Relaxed point defects in V4C3 (Cmmm)

Each is one defect in a periodic cell, named by the atoms that it adds and removes. Nearby atoms may have rearranged, and its site needn't be the most stable one. Unless it was free, the lattice is the bulk crystal's, which may come from another functional.

One interstitial Ne atom (C36NeV48), relaxed in r2SCAN with the lattice free:
85
Lattice="-5.7888 -8.2635 0 -5.7888 8.2635 0 5.7888 0 -8.7759" pbc="T T T"
C -4.333 -2.064 -8.77
C -1.453 -2.064 -8.77
V -4.306 -0.024 -8.757
V -1.48 -0.024 -8.757
V 1.483 0.025 -8.757
V 4.309 0.025 -8.757
C 1.456 2.066 -8.77
C 4.336 2.066 -8.77
V 1.233 -4.131 -8.642
V -1.23 4.132 -8.642
V -0.01 -6.157 -7.303
C -0.072 -4.131 -7.27
V -0.01 -2.105 -7.303
V -2.893 -1.999 -7.297
V 2.896 -1.991 -7.327
C -2.893 -0.006 -7.308
C 2.896 0.008 -7.308
V -2.893 1.993 -7.327
V 2.896 2 -7.297
V 0.013 2.107 -7.303
C 0.075 4.132 -7.27
V 0.013 6.158 -7.303
C 1.455 -2.066 -5.86
C -4.334 2.067 -5.86
C -1.451 2.067 -5.86
V -4.396 4.132 -5.86
V -1.39 4.132 -5.86
C -1.451 6.198 -5.86
C -1.451 -6.197 -5.84
V -4.396 -4.131 -5.84
V -1.39 -4.131 -5.84
C -4.334 -2.066 -5.84
C -1.451 -2.066 -5.84
V -7.285 0.001 -5.85
V -4.289 0.001 -5.85
V -1.496 0.001 -5.85
V 1.5 0.001 -5.85
C 1.455 2.067 -5.84
V -2.893 -6.271 -4.373
V -5.799 -2.105 -4.397
V 0.013 -2.105 -4.397
V -2.893 -1.991 -4.373
C -2.893 0.008 -4.391
V -2.893 2 -4.402
V -5.776 2.107 -4.397
V -0.01 2.107 -4.397
C -5.714 4.132 -4.43
C -0.072 4.132 -4.43
V -2.893 6.265 -4.402
C -2.893 8.257 -4.391
V -4.555 -4.131 -3.058
V -1.23 -4.131 -3.058
C -4.333 -6.169 -2.919
C -7.242 -2.064 -2.929
C -4.333 -2.093 -2.919
C -1.452 -2.093 -2.919
V -7.269 -0.024 -2.943
V -4.306 0.025 -2.943
V -1.48 0.025 -2.943
V 1.483 -0.024 -2.943
C -7.241 2.094 -2.919
C -4.333 2.066 -2.929
C -1.453 2.066 -2.929
V -4.351 4.132 -2.909
V -1.434 4.132 -2.909
C -4.333 6.199 -2.929
V -5.769 -6.128 -1.462
C -5.803 -4.131 -1.462
Ne -2.893 -4.131 -1.462
V -5.769 -2.135 -1.462
V -8.682 -2.011 -1.462
V -2.893 -1.802 -1.462
C -8.682 -0.067 -1.462
C -2.893 0.068 -1.462
V -8.682 1.803 -1.462
V -2.893 2.012 -1.462
V -5.805 2.136 -1.462
C -5.771 4.132 -1.462
V -5.805 6.129 -1.462
C -4.333 -6.169 -0.004
V -7.223 -4.131 -0.015
C -4.333 -2.093 -0.004
C -7.241 2.094 -0.004
V -4.351 4.132 -0.015
C -7.241 6.171 -0.004
